Relaxed structures from a DFT study of As on N's site in ScAl7N8 (Cm)

They can include metastable forms and reference structures, such as a clean host or a free molecule. Learned potentials proposed many of the starting structures, and made any amorphous part.

A periodic cell (Al28AsN31Sc4, charge +1, net moment 1 μB), relaxed in DD-RSH-CAM:
64
Lattice="-5.0116 6.3218 5.4805 5.0116 6.3218 -5.4805 -5.0257 6.3218 -5.484" pbc="T T T"
Al 0.062 11.033 -8.148
N -0.627 9.457 -7.398
Al -2.512 9.433 -7.276
Al -2.434 12.641 -7.309
N -0.53 12.641 -7.311
Al -0.591 6.318 -5.461
Sc 0.018 9.419 -5.472
Al -4.973 9.513 -5.477
N -3.064 9.475 -5.48
N 2.1 9.484 -5.468
Sc -4.996 12.641 -5.487
N -2.934 12.641 -5.496
Al -4.973 15.77 -5.477
N -3.065 15.807 -5.48
Al -2.452 11.043 -4.616
Al -2.452 14.24 -4.616
Al -2.586 7.936 -4.483
N -5.479 8.029 -4.455
N -5.61 10.98 -4.515
N -0.573 11.121 -4.543
N -5.61 14.302 -4.515
N -5.48 17.254 -4.454
N -0.73 7.856 -4.445
Al 2.743 8.193 -4.305
N -3.074 11.02 -2.826
Al 0.052 11.047 -2.787
Al -5.004 11.057 -2.753
Al -5.004 14.225 -2.754
N -3.074 14.263 -2.827
N -3.08 4.718 -2.658
N 1.945 4.703 -2.654
Al 0.014 4.756 -2.737
Al -4.95 7.928 -2.668
N -3.079 7.921 -2.659
Al 0.014 7.882 -2.737
N 1.945 7.935 -2.655
Al -2.37 12.642 -2.21
N -0.524 12.641 -2.024
N -0.6 6.319 -1.927
N -5.639 9.503 -1.917
Al -7.558 12.641 -1.908
N -5.677 12.641 -1.897
Al -2.415 3.133 -1.832
N -0.518 3.146 -1.829
Al -2.486 6.319 -1.828
Al -7.524 9.527 -1.796
Al -2.415 9.505 -1.832
N -0.518 9.493 -1.829
Al -4.991 6.319 0.016
N -3.039 6.319 0.009
Sc -4.994 9.541 0.008
N -2.912 9.476 0.012
N -7.944 12.641 -0.008
As -3.165 12.64 -0.033
Sc -0.074 12.641 -0.021
Al -2.452 4.765 0.927
N -5.585 7.839 0.937
Al -2.452 7.874 0.927
Al -7.598 11.024 0.998
N -5.742 11.103 1.036
Al -2.27 10.768 1.176
N -3.079 4.727 2.719
Al -4.96 7.914 2.694
N -3.079 7.911 2.719

A periodic cell (Al28AsN31Sc4, charge -4), relaxed in DD-RSH-CAM:
64
Lattice="-5.0116 6.3218 5.4805 5.0116 6.3218 -5.4805 -5.0257 6.3218 -5.484" pbc="T T T"
Al 0.004 10.999 -8.129
N -0.553 9.393 -7.344
N -0.42 12.642 -7.251
Al -2.432 9.43 -7.197
Al -2.286 12.642 -7.162
N 2.268 9.655 -5.577
Sc 4.676 6.321 -5.468
N -3.149 9.472 -5.455
N -3.149 15.812 -5.455
As 1.887 6.321 -5.442
N -2.888 12.642 -5.383
Sc 0.18 9.332 -5.34
N -0.937 7.803 -4.556
Al -2.721 7.88 -4.551
Al -2.429 11.011 -4.604
N -0.542 11.109 -4.568
Al -2.429 14.274 -4.604
N -5.537 11.057 -4.512
N -5.537 14.228 -4.511
N -5.604 8.071 -4.407
N -5.604 17.214 -4.407
Al 2.478 8.285 -4.243
Al 0.19 4.664 -2.953
Al 0.19 7.978 -2.953
N -3.038 11.012 -2.819
Al 0.114 10.985 -2.818
N -3.038 14.272 -2.819
N -3.126 4.741 -2.713
N -3.127 7.9 -2.713
Al -4.966 11.076 -2.739
Al -4.966 14.208 -2.738
Al -5.008 7.964 -2.649
N 2.167 4.755 -2.402
N 2.167 7.886 -2.402
Al -2.349 12.642 -2.179
N -0.519 6.321 -2.075
N -0.495 12.642 -2.08
Al -2.379 3.2 -1.88
Al -2.425 6.321 -1.915
Al -2.38 9.441 -1.88
N -5.565 9.57 -1.864
Al -7.584 12.642 -1.857
N -5.679 12.642 -1.899
N -0.501 3.146 -1.843
N -0.502 9.495 -1.843
Al -7.444 9.533 -1.716
Sc 0.102 6.321 -0.135
N -2.744 9.308 -0.096
N -8.232 12.642 -0.061
Al -0.053 3.191 0.012
Al -4.914 6.321 0.034
N -2.97 6.321 -0.004
Al -0.053 9.45 0.012
Al -5.522 12.642 -0.004
Sc -4.833 9.631 0.139
Al -2.378 4.797 0.915
Al -2.378 7.844 0.916
N -5.554 7.853 0.912
Al -7.732 11.083 0.929
N -5.948 11.16 0.924
Al -2.533 10.678 1.238
N -3.008 4.737 2.731
N -3.008 7.904 2.732
Al -4.897 7.978 2.663

A periodic cell (Al28AsN31Sc4, charge +4, net moment 2 μB), relaxed in DD-RSH-CAM:
64
Lattice="-5.0116 6.3218 5.4805 5.0116 6.3218 -5.4805 -5.0257 6.3218 -5.484" pbc="T T T"
Al 0.031 11.013 -8.167
N -0.612 9.442 -7.39
Al -2.484 9.445 -7.319
Al -2.412 12.632 -7.288
N -0.519 12.598 -7.285
Al -2.609 15.87 -7.193
Al -4.899 9.572 -5.602
N -2.827 6.35 -5.464
Sc 0.053 9.434 -5.48
N -2.99 9.51 -5.501
N -2.971 12.629 -5.482
Al -5.033 15.75 -5.462
N 2.148 9.505 -5.419
N -3.118 15.802 -5.424
As 1.724 6.901 -5.07
N 0.053 7.526 -4.614
Al -2.431 11.071 -4.587
Al -2.485 14.21 -4.581
N -5.174 8.014 -4.484
Al -3.117 7.975 -4.497
N -5.681 10.876 -4.512
N -0.562 11.109 -4.519
N -5.634 14.281 -4.505
N -5.588 17.285 -4.489
Al 0.022 4.748 -2.774
Al -5.013 11.018 -2.768
N -3.097 11.018 -2.771
Al 0.011 11.045 -2.767
Al -5.012 14.219 -2.75
N -3.097 14.254 -2.761
N 1.939 4.726 -2.686
Al 0.146 7.835 -2.706
N -3.023 7.908 -2.662
N 2.052 7.94 -2.669
N -3.096 4.709 -2.65
Al -4.889 7.83 -2.578
Al -2.467 12.642 -2.157
N -5.744 9.423 -2.052
N -0.642 12.629 -1.95
Al -7.54 12.66 -1.979
N -0.516 3.154 -1.861
N -0.576 6.311 -1.947
N -0.488 9.443 -1.867
N -5.642 12.594 -1.892
Al -2.409 3.14 -1.799
Al -2.455 6.304 -1.835
Al -2.388 9.484 -1.833
Sc -5.038 9.483 -0.061
Sc 0.015 12.571 -0.052
Al -4.998 6.308 0.032
Sc -0.013 6.285 0.012
N -3.049 6.359 -0.012
N -2.956 9.484 -0.025
Al -5.875 12.545 -0.035
Al -2.53 4.85 0.91
N -5.615 7.823 0.942
Al -2.479 7.905 0.912
N -5.722 11.05 0.988
Al -2.382 10.795 1.111
Al -7.578 10.952 1.063
Al -1.814 2.43 1.469
N -3.11 4.744 2.736
Al -5.002 7.904 2.696
N -3.107 7.909 2.717

A periodic cell (Al28AsN31Sc4, charge -2), relaxed in DD-RSH-CAM:
64
Lattice="-5.0116 6.3218 5.4805 5.0116 6.3218 -5.4805 -5.0257 6.3218 -5.484" pbc="T T T"
Al 0.078 10.993 -8.135
N -0.589 9.431 -7.364
Al -2.473 9.422 -7.254
Al -2.363 12.585 -7.252
N -0.475 12.596 -7.286
N 2.265 9.664 -5.6
Sc -4.956 12.676 -5.553
Al -0.461 6.322 -5.463
Sc 4.784 6.34 -5.485
As 1.924 6.379 -5.452
N -3.132 9.472 -5.488
Al -4.972 15.778 -5.455
N -3.055 15.812 -5.452
N -2.907 12.599 -5.45
Sc 0.161 9.345 -5.337
Al -2.443 10.997 -4.596
N -0.569 11.105 -4.561
Al -2.43 14.222 -4.621
N -0.901 7.782 -4.509
Al -2.685 7.896 -4.523
N -5.553 11.053 -4.512
N -5.567 14.285 -4.496
N -5.585 8.077 -4.435
N -5.495 17.239 -4.425
Al 2.496 8.32 -4.266
Al 0.177 8.026 -2.924
Al 0.041 4.786 -2.763
Al 0.118 10.936 -2.824
N -3.058 11.004 -2.806
N -3.042 14.254 -2.835
N -3.061 4.748 -2.712
Al -5.022 7.93 -2.678
N -3.137 7.924 -2.667
Al -4.977 11.077 -2.748
Al -4.976 14.225 -2.726
N 1.973 4.681 -2.641
N 2.129 7.865 -2.442
Al -2.353 12.624 -2.176
N -0.497 12.601 -2.062
N -0.559 6.37 -1.995
N -0.48 3.146 -1.894
Al -2.374 3.174 -1.89
Al -2.452 6.348 -1.867
N -5.594 9.541 -1.885
Al -7.561 12.641 -1.857
N -5.661 12.642 -1.878
Al -7.478 9.518 -1.761
Al -2.414 9.474 -1.812
N -0.535 9.493 -1.766
Al -0.039 3.201 0.003
Al -4.951 6.288 0.02
N -3.001 6.352 0.004
N -2.899 9.412 0.04
Sc -4.956 9.537 0.022
N -8.115 12.613 -0.031
Al -2.399 4.807 0.909
N -5.561 7.823 0.922
Al -2.411 7.87 0.943
Al -7.611 11.067 0.959
N -5.747 11.103 1.007
Al -2.311 10.801 1.126
N -3.002 4.743 2.735
Al -4.935 7.884 2.685
N -3.052 7.897 2.73

A periodic cell (Al28AsN31Sc4, charge -3, net moment 3 μB), relaxed in DD-RSH-CAM:
64
Lattice="-5.0116 6.3218 5.4805 5.0116 6.3218 -5.4805 -5.0257 6.3218 -5.484" pbc="T T T"
Al 0.048 11.002 -8.12
Al -2.458 9.437 -7.254
N -0.579 9.418 -7.339
Al -2.367 12.643 -7.274
N -0.481 12.642 -7.283
Al -0.522 6.32 -5.456
As 1.872 6.32 -5.477
Al -5.012 9.513 -5.456
N -3.096 9.481 -5.479
N 2.218 9.603 -5.519
Sc -4.949 12.643 -5.547
N -2.902 12.642 -5.467
Al -5.012 15.771 -5.456
N -3.096 15.804 -5.479
Sc 0.122 9.346 -5.357
Al -2.43 11.028 -4.616
N -0.56 11.117 -4.579
Al -2.43 14.257 -4.616
N -0.877 7.808 -4.467
Al -2.695 7.884 -4.526
N -5.551 11.036 -4.496
N -5.551 14.249 -4.496
N -5.502 8.091 -4.385
N -5.502 17.193 -4.384
Al 2.666 8.222 -4.345
Al 0.095 4.699 -2.849
Al 0.094 7.942 -2.849
N -3.049 11.018 -2.829
Al 0.1 10.998 -2.828
N -3.049 14.266 -2.83
N -3.094 4.728 -2.665
N -3.094 7.913 -2.665
Al -4.974 11.068 -2.721
Al -4.974 14.217 -2.721
N 2.046 4.727 -2.573
N 2.046 7.914 -2.573
Al -4.964 7.961 -2.64
Al -2.332 12.642 -2.185
N -0.484 12.643 -2.139
N -0.543 6.32 -1.991
Al -2.44 6.321 -1.866
N -5.59 9.545 -1.858
Al -7.585 12.642 -1.853
N -5.679 12.642 -1.878
Al -2.383 3.159 -1.841
N -0.498 3.151 -1.821
Al -7.47 9.526 -1.773
Al -2.382 9.482 -1.841
N -0.497 9.49 -1.821
Sc -0.361 12.642 -0.055
Al -4.952 6.321 0.019
N -2.994 6.321 0.008
N -2.793 9.36 -0.039
N -8.124 12.642 -0.044
Sc -4.89 9.617 0.124
Al -2.396 4.784 0.928
N -5.571 7.846 0.902
Al -2.396 7.857 0.928
Al -7.706 11.079 0.955
N -5.889 11.155 1.014
Al -2.346 10.741 1.135
N -3.024 4.734 2.724
N -3.024 7.907 2.724
Al -4.911 7.966 2.653

A periodic cell (Al28AsN31Sc4, charge +3, net moment 3 μB), relaxed in DD-RSH-CAM:
64
Lattice="-5.0116 6.3218 5.4805 5.0116 6.3218 -5.4805 -5.0257 6.3218 -5.484" pbc="T T T"
Al 0.058 11.05 -8.154
N -0.638 9.476 -7.411
Al -2.515 9.438 -7.273
Al -2.422 12.642 -7.31
N -0.525 12.642 -7.302
Al -0.851 6.32 -5.459
As 1.684 6.32 -5.468
Al -4.976 9.516 -5.486
N -3.062 9.48 -5.474
Sc 0.013 9.453 -5.484
N 2.091 9.509 -5.477
Sc -5.007 12.642 -5.483
N -2.941 12.642 -5.497
Al -4.975 15.768 -5.486
N -3.062 15.804 -5.474
Al -2.458 11.051 -4.618
Al -2.457 14.233 -4.618
N -0.68 7.847 -4.462
N -5.499 7.996 -4.482
Al -2.567 7.983 -4.46
N -5.612 10.97 -4.504
N -0.586 11.134 -4.514
N -5.612 14.314 -4.504
N -5.499 17.288 -4.482
Al 2.763 8.302 -4.294
Al -5 11.036 -2.751
N -3.073 11.028 -2.786
Al 0.049 11.037 -2.768
Al -5 14.249 -2.751
N -3.073 14.255 -2.786
N -3.076 4.714 -2.671
N 1.949 4.72 -2.692
Al 0.021 4.765 -2.731
Al -4.953 7.912 -2.673
N -3.076 7.926 -2.671
Al 0.021 7.875 -2.731
N 1.949 7.92 -2.692
Al -2.334 12.642 -2.313
Al -7.544 12.642 -1.951
N -0.55 12.642 -1.957
N -0.602 6.32 -1.928
N -5.649 9.486 -1.931
N -5.614 12.642 -1.862
Al -2.405 3.149 -1.822
N -0.509 3.159 -1.831
Al -2.486 6.32 -1.832
Al -7.526 9.525 -1.792
Al -2.404 9.491 -1.822
N -0.508 9.482 -1.831
Al -4.992 6.32 0.026
N -3.043 6.32 0.001
Sc -4.999 9.509 -0.003
N -2.92 9.453 0.003
Sc -9.984 12.642 -0.014
N -7.849 12.642 -0.009
Al -2.455 4.785 0.917
Al -2.455 7.855 0.917
N -5.598 7.828 0.967
Al -7.578 10.979 1.02
N -5.691 11.115 1.019
Al -2.248 10.661 1.186
N -3.075 4.734 2.721
Al -4.963 7.925 2.713
N -3.075 7.907 2.721

A periodic cell (Al28AsN31Sc4, charge -2), relaxed in HSE06:
64
Lattice="-5.0116 6.3218 5.4805 5.0116 6.3218 -5.4805 -5.0257 6.3218 -5.484" pbc="T T T"
Al 0.078 10.993 -8.133
N -0.593 9.43 -7.372
Al -2.475 9.423 -7.254
Al -2.366 12.58 -7.251
N -0.477 12.597 -7.287
N 2.26 9.661 -5.592
Sc -4.955 12.676 -5.557
Al -0.45 6.322 -5.465
Sc 4.779 6.343 -5.485
N -3.139 9.474 -5.489
Al -4.97 15.778 -5.456
As 1.929 6.379 -5.45
N -2.907 12.597 -5.447
N -3.053 15.81 -5.448
Sc 0.154 9.344 -5.348
Al -2.443 10.994 -4.594
N -0.567 11.103 -4.56
Al -2.431 14.22 -4.616
N -0.901 7.781 -4.507
Al -2.69 7.897 -4.527
N -5.55 11.057 -4.513
N -5.565 14.284 -4.499
N -5.586 8.076 -4.435
N -5.494 17.242 -4.427
Al 2.491 8.306 -4.269
Al 0.182 8.028 -2.928
Al 0.041 4.783 -2.76
Al 0.118 10.935 -2.823
N -3.056 11.003 -2.8
N -3.042 14.254 -2.829
N -3.061 4.75 -2.712
Al -5.023 7.929 -2.675
N -3.137 7.924 -2.67
Al -4.974 11.078 -2.747
Al -4.975 14.222 -2.726
N 1.971 4.682 -2.644
N 2.131 7.866 -2.439
Al -2.356 12.625 -2.162
N -0.496 12.6 -2.061
N -0.556 6.374 -1.999
N -0.486 3.145 -1.893
Al -2.383 3.175 -1.885
Al -2.45 6.349 -1.868
N -5.589 9.543 -1.881
Al -7.561 12.64 -1.857
N -5.658 12.641 -1.878
Al -7.473 9.52 -1.756
Al -2.413 9.471 -1.815
N -0.531 9.489 -1.767
Al -0.043 3.202 0
Al -4.948 6.286 0.018
N -2.999 6.352 0.001
N -2.894 9.418 0.036
Sc -4.95 9.538 0.027
N -8.119 12.613 -0.034
Al -2.399 4.808 0.911
N -5.56 7.822 0.919
Al -2.412 7.872 0.942
Al -7.612 11.07 0.958
N -5.744 11.103 1.008
Al -2.316 10.817 1.119
N -3.001 4.739 2.735
Al -4.936 7.887 2.685
N -3.053 7.896 2.729
